Relaxed structures: Cmc21 Zn2PN3(100) on R-3c Cr2O3(01-12)

1 cell of Zn2PN3(100) on 1 of Cr2O3(01-12), with [001] along [2-1-10]; the film is strained by +0.5% and −1.4% in the plane and +0.5% along its normal. The learned potential PET-MAD placed the film on the substrate, for up to three pairs of terminations. DFT then relaxed up to 6 Å on each side of the interface, with the rest of the substrate held and the rest of the film rigid, and the same atoms of each slab alone.

The interface (20 Cr, 24 N, 30 O, 8 P and 16 Zn atoms), relaxed in r2SCAN+rVV10:
98
Lattice="4.943 0 0 0 5.364 0 0 0 50.4" pbc="T T F"
O 1.731 1.158 7.616
O 0.745 3.84 7.616
Cr 0.157 0.255 8.034
Cr 2.318 2.937 8.035
O 3.984 1.758 8.592
O 3.434 4.441 8.591
Cr 2.506 0.574 9.406
Cr 4.911 3.255 9.405
O 1.702 2.498 9.847
O 0.773 5.18 9.847
O 3.235 0.728 11.186
O 4.181 3.41 11.185
Cr 2.47 2.636 11.581
Cr 0.002 5.317 11.579
O 0.951 1.416 12.338
O 1.52 4.098 12.338
Cr 2.471 0.296 13.042
Cr 0 2.978 13.042
O 3.232 2.116 13.453
O 4.183 4.798 13.453
O 1.711 0.311 14.848
O 0.76 2.993 14.848
Cr 2.471 2.131 15.259
Cr 0 4.813 15.259
O 3.992 1.011 15.963
O 3.422 3.693 15.963
Cr 0 2.573 16.666
Cr 2.471 5.255 16.666
O 1.711 1.712 17.078
O 0.76 4.394 17.078
O 4.183 2.588 18.472
O 3.232 5.27 18.472
Cr 2.471 1.727 18.884
Cr 0 4.409 18.884
O 0.95 0.61 19.588
O 1.52 3.291 19.587
Cr 0.001 2.175 20.289
Cr 2.468 4.854 20.285
O 3.244 1.306 20.688
O 4.169 3.988 20.694
O 0.738 2.193 22.107
O 1.72 4.86 22.096
Cr 2.48 1.329 22.488
Cr 4.918 4.007 22.504
O 3.989 0.203 23.281
O 3.402 2.881 23.282
Cr 2.412 4.446 23.939
Cr 0.038 1.792 23.97
O 1.747 0.957 24.236
O 0.682 3.625 24.288
Zn 2.744 1.128 25.919
Zn 0.327 4.717 25.896
N 4.707 1.277 25.982
N 2.399 4.535 26.033
P 0.228 2.024 27.348
N 1.936 2.242 27.379
N 4.439 3.529 27.399
P 2.734 3.751 27.369
N 4.767 1.228 28.692
N 2.303 4.507 28.726
Zn 2.78 1.058 28.915
Zn 0.321 4.686 28.927
Zn 0.305 1.994 30.481
Zn 2.779 3.741 30.5
N 2.295 1.824 30.688
N 4.768 3.912 30.692
N 4.42 0.838 32.044
P 2.71 1.06 32.042
P 0.239 4.681 32.042
N 1.948 4.903 32.041
N 2.299 1.836 33.388
N 4.774 3.905 33.389
Zn 0.307 1.988 33.59
Zn 2.782 3.752 33.589
Zn 2.78 1.067 35.17
Zn 0.309 4.674 35.171
N 4.77 1.223 35.373
N 2.302 4.517 35.371
P 0.239 1.999 36.719
N 1.948 2.221 36.717
N 4.42 3.52 36.72
P 2.71 3.741 36.719
N 4.774 1.223 38.066
N 2.299 4.518 38.065
Zn 2.78 1.066 38.276
Zn 0.305 4.674 38.276
Zn 0.313 2.001 39.824
Zn 2.784 3.741 39.823
N 2.305 1.818 40.053
N 4.775 3.924 40.055
N 4.429 0.843 41.412
P 2.708 1.062 41.432
P 0.236 4.682 41.432
N 1.957 4.901 41.409
Zn 0.407 2.103 42.713
Zn 2.881 3.64 42.71
N 2.301 1.807 42.791
N 4.774 3.936 42.791

The strained slab of Cmc21 Zn2PN3(100) alone (24 N, 8 P and 16 Zn atoms), relaxed in r2SCAN+rVV10:
48
Lattice="4.943 0 0 0 5.364 0 0 0 30.24" pbc="T T F"
N 4.762 1.262 6.708
N 2.291 4.495 6.707
Zn 2.862 0.972 6.777
Zn 0.39 4.785 6.777
P 0.223 2.012 8.064
N 1.94 2.225 8.092
N 4.412 3.532 8.093
P 2.694 3.746 8.064
N 4.765 1.257 9.448
N 2.294 4.502 9.447
Zn 2.777 1.06 9.668
Zn 0.305 4.698 9.668
Zn 0.302 2.008 11.227
Zn 2.773 3.75 11.226
N 2.292 1.833 11.429
N 4.762 3.925 11.43
N 4.418 0.847 12.783
P 2.708 1.068 12.782
P 0.237 4.69 12.782
N 1.945 4.911 12.78
N 2.297 1.845 14.128
N 4.772 3.913 14.129
Zn 0.305 1.997 14.329
Zn 2.78 3.76 14.329
Zn 2.777 1.076 15.91
Zn 0.307 4.683 15.91
N 4.768 1.232 16.112
N 2.3 4.526 16.111
P 0.237 2.008 17.458
N 1.945 2.229 17.456
N 4.418 3.529 17.46
P 2.708 3.75 17.458
N 4.772 1.231 18.805
N 2.297 4.527 18.804
Zn 2.777 1.075 19.015
Zn 0.303 4.683 19.016
Zn 0.31 2.01 20.563
Zn 2.782 3.749 20.563
N 2.302 1.827 20.793
N 4.773 3.932 20.794
N 1.955 4.91 22.149
N 4.427 0.852 22.151
P 2.706 1.071 22.171
P 0.234 4.691 22.172
Zn 2.879 3.649 23.45
N 2.299 1.816 23.53
Zn 0.405 2.111 23.453
N 4.771 3.945 23.53
